Relaxed structures: amorphous B48C37H15 at 2.484 g/cm³

A learned potential made each cell by melting and quenching, and DFT then relaxed it at 0 K.

A cell of the glass, at a fixed density (B53C41H17), relaxed in r2SCAN+rVV10:
111
Lattice="8.978 0 0 0 8.978 0 0 0 8.978" pbc="T T T"
C 6.213 2.526 0.033
C 3.768 6.672 0.191
B 2.294 6.274 0.274
B 7.464 3.269 0.442
B 5.299 1.439 0.484
H 5.858 5.566 0.512
B 6.724 8.343 0.455
C 3.768 1.754 0.554
B 8.066 6.049 0.605
C 5.323 8.831 0.645
B 2.882 0.458 0.653
C 1.331 0.777 0.748
C 3.46 3.199 0.872
C 1.908 3.403 1.023
B 0.344 8.518 1.027
B 0.9 2.246 1.172
C 7.82 0.001 1.379
C 8.408 2.588 1.522
B 0.426 6.848 1.591
C 1.71 5.996 1.739
B 3.423 7.796 1.678
H 3.94 3.427 1.824
H 4.093 5.194 1.933
B 7.566 1.396 1.962
B 1.481 4.506 2.028
B 1.865 8.826 1.95
H 6.451 4.817 2.103
C 4.805 8.396 2.094
C 7.995 6.43 2.217
B 7.397 7.803 2.41
B 7.608 5.09 2.748
C 2.738 6.64 2.672
H 5.92 2.434 2.762
B 8.559 3.549 2.814
C 3.852 5.645 2.888
B 5.664 7.392 2.897
H 5.3 3.822 3.041
B 4.754 0.597 3.077
H 3.988 1.498 3.07
H 8.773 0.487 3.154
C 6.669 1.745 3.181
H 2.091 4.059 3.19
B 5.97 4.752 3.318
C 1.785 0.134 3.427
H 3.473 4.841 3.517
C 5.14 6.092 3.541
B 0.95 4.026 3.692
H 2.543 2.214 3.849
C 0.531 0.712 3.923
C 6.724 8.318 3.868
H 7.822 8.442 3.92
C 6.005 0.646 3.98
B 0.266 2.381 4.003
B 7.543 2.669 4.122
C 7.302 4.259 4.06
H 4.206 3.556 4.22
B 2.355 6.905 4.193
B 2.795 8.878 4.569
C 2.57 2.411 4.921
B 4.858 6.904 4.9
C 0.696 4.893 4.986
B 6.617 7.344 5.107
C 3.479 7.572 5.068
B 1.172 3.193 5.207
C 3.796 3.218 5.174
B 8.09 5.072 5.166
C 1.288 6.295 5.187
C 0.121 0.014 5.281
B 5.635 1.109 5.378
B 0.122 7.368 5.372
C 2.781 1.082 5.534
H 2.945 5.148 5.49
B 8.558 2.387 5.563
C 7.805 6.523 5.556
B 7.271 3.588 5.735
C 4.889 2.448 5.877
C 3.522 4.417 6.027
C 8.672 0.945 6.187
B 8.913 3.975 6.309
B 4.97 4.808 6.332
C 5.853 3.532 6.427
B 4.223 1.176 6.481
C 3.073 7.486 6.545
B 5.596 7.632 6.452
C 5.483 0.208 6.6
B 1.804 6.75 6.65
B 7.029 6.789 6.913
C 2.624 1.051 6.959
B 5.498 6.085 7.158
H 6.07 0.616 7.427
B 2.876 4.047 7.525
B 2.228 2.383 7.568
B 4.147 7.061 7.604
B 3.116 8.725 7.552
C 8.605 0.906 7.674
C 0.102 4.27 7.851
B 1.415 5.095 7.858
H 7.931 1.734 7.984
B 5.414 3.305 7.963
C 1.317 6.598 8.123
B 1.038 1.333 8.24
H 3.908 1.761 8.422
B 6.709 5.679 8.369
B 7.463 7.257 8.411
B 1.338 3.457 8.475
C 4.109 4.005 8.619
B 8.251 8.679 8.613
C 7.881 4.657 8.794
B 4.77 5.505 8.756
B 0.128 7.209 8.837
B 4.045 8.242 8.931

A cell of the glass, at a fixed density (B55C42H17), relaxed in r2SCAN+rVV10:
114
Lattice="9.07 0 0 0 9.07 0 0 0 9.07" pbc="T T T"
B 1.228 2.793 0.108
C 2.436 3.783 0.143
H 2.065 4.8 0.124
B 5.184 6.324 0.073
B 1.7 7.246 0.128
B 6.301 3.084 0.17
C 7.315 1.801 0.313
B 5.899 7.872 0.295
B 3.291 0.51 0.381
B 8.036 3.137 0.384
C 0.776 1.397 0.641
C 3.7 3.666 0.649
C 3.02 8.058 0.564
B 4.784 2.548 0.734
C 7.7 5.73 0.937
C 0.385 7.478 0.97
C 4.33 1.218 1.304
B 7.204 4.368 1.377
C 4.551 5.969 1.441
C 8.924 6.153 1.387
B 8.354 1.732 1.583
C 4.372 4.496 1.64
B 3.277 6.94 1.625
C 5.741 3.688 1.692
C 5.853 8.213 1.76
B 1.178 0.757 1.927
H 3.563 1.594 2.02
C 8.433 3.388 2.075
C 5.265 0.439 2.16
H 6.862 8.12 2.162
C 0.805 8.326 2.172
C 0.728 3.909 2.33
C 0.8 5.372 2.256
B 5.122 7.037 2.441
B 2.267 6.014 2.607
C 7.849 0.803 2.762
B 2.151 7.94 2.804
H 4.413 0.161 2.915
C 1.858 3.14 2.894
B 3.276 4.322 2.884
B 6.295 1.284 3.026
C 1.897 1.564 3.046
C 6.05 2.911 2.952
B 8.615 8.645 3.066
B 7.55 3.135 3.337
H 5.604 5.168 3.331
B 2.635 0.288 3.692
B 0.956 5.934 3.766
C 4.84 7.37 3.875
B 4.591 4.773 4.122
B 5.896 6.225 4.091
B 8.44 7.311 4.119
B 5.244 3.158 4.202
B 2.876 5.495 4.178
B 2.048 3.685 4.343
H 0.628 7.045 4.253
B 4.766 8.873 4.296
B 7.544 1.18 4.377
C 7.372 6.269 4.55
C 5.9 0.872 4.617
C 8.062 2.657 4.702
H 0.069 2.666 4.793
C 1.465 5.01 4.823
H 7.814 5.319 4.859
B 4.333 6.246 4.86
B 1.806 1.266 4.951
C 3.402 0.271 5.119
H 5.034 4.145 5.103
B 8.528 8.856 5.055
C 5.248 2.087 5.227
C 2.362 2.666 5.401
H 1.287 7.517 5.465
B 6.908 0.065 5.561
H 7.606 3.095 5.589
B 7.643 7.429 5.667
B 3.734 1.814 5.762
C 0.721 0.415 5.875
H 5.776 2.423 6.117
B 3.385 6.736 6.102
C 3.038 8.251 6.102
B 1.098 4.715 6.254
C 1.489 8.226 6.26
B 5.172 6.483 6.416
C 1.695 3.314 6.576
B 6.277 7.837 6.585
B 6.787 0.472 7.134
H 6.776 3.63 7.13
H 2.917 4.822 7.095
B 4.283 7.96 7.05
C 0.31 1.166 7.181
B 0.492 2.692 7.283
B 0.294 5.737 7.314
C 2.841 5.88 7.277
C 3.849 2.042 7.366
B 8.13 7.009 7.417
B 0.826 7.535 7.448
H 2.347 0.629 7.492
H 5.626 0.932 7.635
B 5.698 5.493 7.745
B 2.487 2.843 7.847
C 5.972 3.932 7.807
B 4.185 6.355 7.786
B 4.818 2.998 8.025
C 1.626 6.306 8.002
B 5.499 8.749 7.952
C 2.916 1.257 8.141
B 7.829 0.809 8.331
B 7.141 8.173 8.279
H 0.173 4.633 8.447
C 0.359 0.598 8.494
C 9.065 3.529 8.457
B 4.307 7.795 8.717
B 8.889 8.219 8.752
B 6.923 6.448 8.854

A cell of the glass, at a fixed density (B55C42H17), relaxed in r2SCAN+rVV10:
114
Lattice="9.07 0 0 0 9.07 0 0 0 9.07" pbc="T T T"
C 5.988 5.505 0.071
C 7.915 3.376 0.242
B 6.373 3.947 0.336
H 8.362 6.053 0.379
C 9.061 6.902 0.451
B 8.881 0.587 0.565
C 4.491 6.191 0.621
B 7.165 0.547 0.748
B 6.328 6.791 0.82
B 2.595 8.073 0.827
C 3.812 9.041 1.004
B 4.801 7.776 1.109
H 3.463 2.696 1.205
H 4.191 4.223 1.295
C 2.298 5.151 1.514
H 5.914 3.798 1.598
C 3.846 5.199 1.633
B 8.343 3.335 1.742
C 0.59 0.897 1.912
C 0.351 7.088 1.899
H 1.991 4.204 1.961
C 1.708 7.761 2.041
B 3.944 1.004 2.129
C 6.737 0.814 2.241
C 3.28 2.363 2.228
C 6.782 6.864 2.274
H 8.915 0.187 2.382
B 1.739 6.256 2.446
H 2.265 2.604 2.504
B 6.816 3.772 2.475
C 5.455 7.527 2.49
B 0.142 2.167 2.695
C 8.303 4.491 2.744
B 1.566 0.054 2.768
B 7.493 2.078 2.782
B 5.466 1.279 2.876
B 8.181 7.345 2.883
B 0.062 5.749 3.042
C 4.327 5.333 3.089
B 7.198 5.664 3.14
B 6.481 8.575 3.134
B 4.27 2.372 3.422
C 4.56 6.821 3.428
H 3.634 7.398 3.398
B 5.712 4.628 3.548
B 6.07 2.864 3.707
C 0.717 2.743 4.041
C 1.847 6.04 4.017
B 8.961 4.096 4.231
B 3.201 5.283 4.185
C 1.944 0.148 4.315
B 8.465 1.832 4.35
B 7.756 8.191 4.397
B 8.261 6.472 4.455
H 2.164 6.985 4.47
C 0.551 5.647 4.679
C 3.523 2.827 4.792
B 6.793 5.434 4.779
B 5.221 7.069 4.817
C 6.218 8.238 4.755
C 3.193 0.135 4.903
B 1.969 2.938 4.894
C 8.576 0.323 4.982
C 7.036 2.594 5.094
B 6.035 3.895 5.137
B 3.994 1.423 5.231
B 4.376 3.997 5.437
H 0.849 7.82 5.424
C 0.885 8.928 5.363
H 6.074 6.137 5.458
B 7.716 4.1 5.604
C 3.595 5.343 5.697
B 0.403 4.619 5.943
C 4.141 6.731 5.97
B 3.422 8.079 5.961
B 6.089 9.003 6.13
B 6.607 1.59 6.192
B 7.76 0.334 6.325
C 1.611 3.614 6.271
C 5.054 1.284 6.369
B 2.685 4.682 6.697
C 1.222 0.25 6.846
C 8.33 4.822 6.96
H 5.638 4.786 7.146
B 0.482 1.634 7.237
B 7.403 6.08 7.158
C 8.051 1.539 7.34
B 4.534 0.147 7.432
B 1.89 2.554 7.376
B 4.899 6.772 7.359
B 7.431 7.829 7.396
B 2.599 8.618 7.447
C 5.97 5.684 7.642
H 0.725 6.467 7.55
C 5.705 8.152 7.572
H 5.881 3.46 7.658
B 8.853 9.065 7.651
B 4.649 1.887 7.812
C 3.093 4.939 8.137
C 3.084 2.22 8.219
H 0.938 2.223 8.275
B 8.671 4.172 8.288
B 3.821 3.572 8.429
C 3.681 6.314 8.427
C 5.339 3.098 8.546
C 2.463 7.369 8.498
C 1.148 6.564 8.552
B 3.579 0.783 8.681
H 0.864 4.224 8.711
B 7.719 1.912 8.818
B 6.435 8.191 8.929
H 6.476 1.273 9.025
B 8.206 8.219 9.025
B 1.815 5.189 9.063

A cell of the glass, at a fixed density (B55C43H17), relaxed in r2SCAN+rVV10:
115
Lattice="9.1024 0 0 0 9.1024 0 0 0 9.1024" pbc="T T T"
B 4.39 0.385 0.033
B 4.955 7.65 0.131
B 0.797 9.068 0.07
H 8.065 1.84 0.209
B 2.22 2.323 0.297
C 4.432 5.029 0.319
B 5.755 1.36 0.697
B 8.436 3.829 0.7
B 2.848 5.329 0.717
C 0.981 1.43 0.792
H 9.002 6.454 0.791
B 3.363 8.182 0.752
B 3.867 1.855 1.015
C 8.724 2.255 0.989
H 7.136 7.192 1.001
H 7.819 0.319 1.088
C 7.107 4.681 1.125
B 6.266 7.967 1.227
C 6.765 0.298 1.299
C 5.281 2.603 1.33
B 5.551 4.123 1.343
B 2.168 4.151 1.623
B 4.633 7.672 1.842
B 3.664 0.289 1.901
B 2.185 1.47 1.919
B 4.007 5.136 1.929
H 1.9 6.859 2.226
H 0.935 8.798 2.151
B 6.44 1.627 2.317
C 8.067 2.034 2.347
H 8.72 7.695 2.265
B 6.841 5.106 2.57
H 6.984 6.488 2.59
C 1.082 4.163 2.809
C 4.413 6.478 2.829
C 0.178 8.435 2.845
B 8.751 3.594 3.009
C 4.399 0.304 3.24
B 5.195 5.05 3.174
B 8.516 0.596 3.258
C 1.898 6.744 3.31
B 5.958 6.792 3.326
C 2.121 2.014 3.449
H 3.001 2.677 3.378
C 5.637 1.075 3.611
C 7.652 4.418 3.655
H 8.577 6.302 3.656
B 8.71 2.123 3.803
H 4.452 2.976 3.775
B 1.349 5.392 3.769
C 1.009 2.974 3.92
B 3.336 6.922 3.891
C 0.917 7.717 3.974
H 2.701 4.556 4.126
B 6.769 0.195 4.262
C 3.618 8.776 4.312
B 4.656 4.005 4.479
C 6.465 7.766 4.543
B 2.517 1.047 4.608
C 8.984 6.746 4.583
C 8.088 1.097 4.653
B 5.296 2.222 4.69
B 1.974 8.564 4.849
C 7.264 4.54 5.009
B 5.809 5.224 4.975
C 3.299 4.598 5.06
C 0.668 5.561 5.269
B 7.742 7.295 5.327
B 1.071 3.567 5.427
C 3.521 6.111 5.358
B 6.057 3.537 5.455
C 5.4 7.782 5.702
C 4.289 8.807 5.674
C 4.985 6.289 5.82
B 4.483 1.301 5.924
B 8.622 4.568 5.879
B 3.025 2.141 6.007
C 2.513 3.694 6.071
B 1.878 0.603 6.16
B 8.397 1.602 6.173
C 2.579 6.892 6.223
B 5.865 2.139 6.501
C 9.005 3.084 6.458
C 1.253 6.253 6.515
B 2.986 8.343 6.463
H 5.94 8.053 6.592
H 0.143 8.748 6.732
C 0.475 0.72 6.791
C 7.085 1.325 6.97
B 7.753 5.596 6.999
B 7.756 7.28 7.018
H 0.708 2.945 7.191
B 5.596 3.771 7.201
B 5.215 5.622 7.209
B 4.294 2.233 7.357
C 2.693 4.358 7.458
C 2.209 5.709 7.511
B 8.439 4.111 7.586
B 0.077 6.724 7.629
C 6.857 4.57 7.743
H 6.801 7.268 7.715
H 0.558 1.181 7.788
C 7.164 0.302 7.859
B 2.679 0.1 7.955
B 4.149 4.245 8.031
B 8.549 8.587 8.032
C 3.409 1.5 8.446
C 5.168 6.172 8.682
B 1.803 3.941 8.919
C 0.307 4.527 8.859
B 1.99 6.543 8.914
B 6.07 9.063 8.916
B 6.495 5.33 9.017
C 0.397 6.06 9.003
C 2.051 8.156 9.006

A cell of the glass, at a fixed density (B53C41H17), relaxed in r2SCAN+rVV10:
111
Lattice="8.978 0 0 0 8.978 0 0 0 8.978" pbc="T T T"
C 2.613 1.875 0.042
B 5.063 0.669 0.147
B 0.755 8.369 0.156
B 3.85 5.701 0.45
C 8.945 0.761 0.541
B 6.77 6.211 0.554
B 7.946 7.575 0.59
B 2.426 8.016 0.583
C 5.287 6.537 0.666
C 7.517 0.121 0.784
C 6.955 3.246 0.847
B 8.471 3.246 0.913
C 0.613 5.741 0.91
B 4.109 2.008 1.006
H 2.505 1.653 1.128
B 3.128 4.234 1.179
B 1.259 4.326 1.224
B 8.083 5.811 1.488
B 0.968 7.155 1.46
C 4.498 0.564 1.572
C 3.254 8.704 1.841
B 0.401 0.792 2.056
C 4.219 3.118 2.129
B 7.489 0.746 2.158
B 6.019 3.058 2.212
C 0.413 3.451 2.173
B 4.924 6.674 2.232
B 2.067 0.564 2.618
B 5.504 0.431 2.721
B 3.745 4.741 2.671
B 0.814 8.273 2.683
B 0.968 2.149 2.751
C 3.845 7.691 2.835
C 6.323 4.418 2.945
C 6.502 1.627 2.965
C 7.632 5.15 3.001
C 5.202 5.285 3.156
B 1.349 6.708 3.182
C 8.846 4.284 3.325
C 5.241 7.995 3.32
C 3.558 2.836 3.4
B 8.676 0.216 3.482
B 2.327 1.904 3.684
B 2.557 5.432 3.665
B 2.854 7.162 3.869
B 0.889 5.253 3.969
B 5.896 6.716 3.971
H 1.165 2.324 4.062
H 8.572 3.664 4.174
C 7.426 6.126 4.24
C 7.134 1.786 4.324
H 7.817 2.613 4.284
B 1.204 8.102 4.336
B 8.934 6.652 4.384
B 2.374 0.448 4.46
B 5.425 4.167 4.483
H 4.957 2.101 4.558
C 4.374 3.03 4.553
H 3.478 0.125 4.745
C 7.909 0.576 4.715
H 5.26 0.314 5.129
H 6.451 2.07 5.106
C 3.183 6.264 5.115
B 2.103 4.993 5.26
B 4.677 6.354 5.496
C 7.344 5.187 5.571
B 0.623 5.705 5.623
C 6.3 4.282 5.71
C 0.671 7.338 5.686
B 7.227 8.761 5.821
B 1.198 0.174 5.875
B 3.689 3.067 5.917
C 5.749 0.207 6.095
H 7.499 7.558 6.074
C 8.684 0.658 6.168
H 8.517 2.953 6.204
H 1.562 3.097 6.18
C 2.396 3.804 6.194
B 1.979 6.499 6.235
C 8.434 5.144 6.418
H 2.882 1.158 6.595
H 5.143 8.467 6.632
B 8.64 8.005 6.743
H 3.024 8.433 6.806
C 2.326 0.289 6.934
B 5.673 1.491 6.884
B 8.547 2.04 6.956
C 4.566 2.537 7.029
B 6.122 3.234 6.965
C 5.177 6.462 6.98
H 6.252 6.634 7.056
H 5.114 5.392 7.236
B 2.47 4.567 7.583
C 8.649 4.857 7.841
C 1.998 6.086 7.77
H 6.59 8.778 7.946
B 7.009 2.009 7.952
C 8.834 7.405 8.203
B 4.094 1.729 8.332
B 0.5 3.542 8.323
B 4.489 6.939 8.349
B 4.765 3.366 8.409
C 0.538 6.043 8.359
B 2.129 0.479 8.458
C 6.297 3.557 8.532
B 8.736 2.039 8.623
C 6.533 0.57 8.71
C 3.595 4.296 8.668
C 2.962 6.788 8.728
B 7.398 4.692 8.917
B 2.187 3.41 8.951

A cell of the glass, at a fixed density (B55C42H17), relaxed in r2SCAN+rVV10:
114
Lattice="9.07 0 0 0 9.07 0 0 0 9.07" pbc="T T T"
B 3.89 8.559 0.116
H 6.887 8.599 0.15
B 3.294 1.828 0.261
C 0.409 3.183 0.33
B 7.485 1.456 0.639
B 0.576 4.699 0.552
B 6.782 4.92 0.577
C 6.481 2.644 0.714
B 5.618 6.251 0.763
B 0.146 8.154 0.769
B 5.24 1.672 0.918
H 4.098 4.062 1.038
C 8.046 6.883 1
B 1.65 7.344 0.991
B 9.05 0.74 1.241
C 3.032 8.135 1.44
C 6.761 6.974 1.553
B 0.603 2.381 1.717
C 6.782 3.824 1.675
C 3.677 4.786 1.716
C 4.334 6.016 1.653
C 2.802 1.714 1.768
H 0.051 5.121 1.812
B 1.176 5.683 1.81
H 7.804 3.782 2.016
B 0.2 7.073 2.062
C 4.344 1.729 2.161
B 2.419 0.268 2.294
C 3.938 7.287 2.265
B 8.229 1.483 2.35
B 2.358 4.366 2.395
H 8.685 2.695 2.524
C 1.938 2.807 2.501
H 4.565 0.77 2.66
H 6.354 0.856 2.708
C 6.545 7.528 2.852
C 5.983 3.914 2.953
B 4.762 2.826 3.111
B 4.475 4.529 3.148
H 2.893 7.103 3.175
C 1.666 5.404 3.322
B 5.053 7.607 3.337
C 7.051 1.333 3.405
H 0.695 0.644 3.577
C 8.959 7.387 3.552
C 1.647 0.123 3.719
C 7.606 7.976 3.686
B 6.26 2.564 3.946
C 2.237 6.637 4.025
B 0.677 4.562 4.148
B 2.142 2.577 4.152
B 3.74 3.461 4.287
B 6.7 4.449 4.276
C 8.222 4.699 4.342
C 1.166 7.862 4.335
B 7.048 0.162 4.495
C 2.476 1.09 4.555
B 8.514 6.216 4.564
C 4.847 2.401 4.676
B 4.041 1.015 4.764
C 4.66 7.204 4.775
B 5.054 8.759 4.849
B 4.105 4.972 4.917
H 8.357 2.498 5.019
C 3.376 6.394 5.002
C 1.277 3.64 5.289
B 8.694 3.657 5.458
C 5.668 4.879 5.483
B 5.751 6.468 5.529
B 5.94 3.196 5.593
B 2.81 3.609 5.633
C 0.631 7.964 5.878
B 6.309 8.656 5.937
C 7.475 0.777 6.035
B 7.446 2.447 6.036
H 0.648 5.898 5.993
H 3.001 6.617 6.007
C 8.911 6.655 5.978
B 2.821 0.93 6.052
B 8.906 0.271 6.34
B 4.534 0.459 6.28
B 0.767 3.841 6.834
C 3.519 3.042 6.946
B 6.257 5.641 6.896
B 5.09 2.658 7.039
B 6.553 7.336 6.974
C 8.208 3.489 7.07
H 2.411 5.297 7.134
H 3.827 8.017 7.051
B 7.902 6.375 7.162
B 1.407 8.25 7.233
C 2.023 0.615 7.303
B 6.627 0.647 7.43
C 0.578 1.062 7.442
C 5.172 1.1 7.527
C 1.478 5.01 7.599
H 4.151 5.018 7.72
B 7.435 4.734 7.757
B 0.215 2.58 7.939
C 3.952 7.501 8.028
B 4.329 3.872 8.103
H 3.156 6.766 8.135
B 5.374 6.896 8.072
H 2.544 0.69 8.248
C 3.02 3.006 8.369
B 1.634 3.647 8.435
B 5.566 5.149 8.437
B 0.717 6.045 8.375
B 5.874 3.378 8.53
B 8.901 0.262 8.635
C 1.04 7.538 8.589
C 7.372 0.328 8.668
C 4.562 0.864 8.898
B 8.226 5.783 8.947
